Relaxed structures: P63/mmc Sc2O2S(0001) on Pnma LaYO3(110)

6 cells of Sc2O2S(0001) on 1 of LaYO3(110), with [1-100] along [001]; the film is strained by −1.4% and −4.0% in the plane and +2.2% along its normal. The learned potential PET-MAD placed the film on the substrate, for up to three pairs of terminations. DFT then relaxed up to 6 Å on each side of the interface, with the rest of the substrate held and the rest of the film rigid, and the same atoms of each slab alone.

The strained slab of P63/mmc Sc2O2S(0001) alone (36 O, 18 S and 36 Sc atoms), relaxed in r2SCAN+rVV10:
90
Lattice="5.8676 0 0 0 10.437 0 0 0 30.72" pbc="T T F"
O 2.234 0.371 6.565
O 5.168 2.11 6.565
O 2.234 3.85 6.565
O 5.167 5.589 6.565
O 2.234 7.328 6.565
O 5.168 9.068 6.565
Sc 4.201 0.371 7.172
Sc 1.267 2.11 7.172
Sc 4.201 3.85 7.172
Sc 1.267 5.589 7.172
Sc 4.201 7.329 7.172
Sc 1.267 9.068 7.172
S 0.288 0.37 8.976
S 3.222 2.11 8.975
S 0.288 3.849 8.975
S 3.222 5.589 8.975
S 0.288 7.329 8.975
S 3.222 9.068 8.975
Sc 4.206 0.371 10.788
Sc 1.272 2.11 10.788
Sc 4.206 3.85 10.788
Sc 1.272 5.589 10.788
Sc 4.206 7.329 10.788
Sc 1.272 9.068 10.788
O 2.232 0.37 11.336
O 5.166 2.11 11.336
O 2.232 3.849 11.336
O 5.165 5.589 11.336
O 2.232 7.328 11.336
O 5.165 9.068 11.336
O 4.226 0.371 12.991
O 1.292 2.11 12.991
O 4.226 3.85 12.991
O 1.292 5.589 12.991
O 4.226 7.329 12.991
O 1.292 9.068 12.991
Sc 2.252 0.37 13.545
Sc 5.186 2.11 13.545
Sc 2.252 3.849 13.545
Sc 5.186 5.589 13.545
Sc 2.252 7.328 13.545
Sc 5.186 9.068 13.545
S 0.303 0.369 15.359
S 3.237 2.108 15.359
S 0.303 3.848 15.359
S 3.237 5.587 15.359
S 0.303 7.327 15.359
S 3.237 9.067 15.359
Sc 2.252 0.37 17.172
Sc 5.186 2.109 17.172
Sc 2.252 3.849 17.172
Sc 5.186 5.588 17.172
Sc 2.252 7.328 17.172
Sc 5.186 9.067 17.172
O 4.226 0.37 17.726
O 1.292 2.109 17.726
O 4.226 3.849 17.726
O 1.292 5.588 17.726
O 4.226 7.328 17.726
O 1.292 9.067 17.726
O 2.229 0.369 19.384
O 5.163 2.109 19.384
O 2.229 3.848 19.384
O 5.163 5.588 19.384
O 2.229 7.327 19.384
O 5.163 9.067 19.384
Sc 4.205 0.368 19.928
Sc 1.271 2.108 19.928
Sc 4.205 3.847 19.928
Sc 1.271 5.587 19.928
Sc 4.205 7.326 19.928
Sc 1.271 9.066 19.928
S 0.286 0.368 21.736
S 3.22 2.107 21.736
S 0.286 3.847 21.736
S 3.22 5.586 21.736
S 0.286 7.326 21.736
S 3.22 9.065 21.736
Sc 4.2 0.369 23.536
Sc 1.267 2.109 23.536
Sc 4.2 3.849 23.536
Sc 1.267 5.588 23.536
Sc 4.2 7.327 23.536
Sc 1.267 9.067 23.536
O 2.232 0.371 24.151
O 5.166 2.111 24.151
O 2.232 3.85 24.151
O 5.166 5.59 24.151
O 2.232 7.329 24.151
O 5.166 9.069 24.151
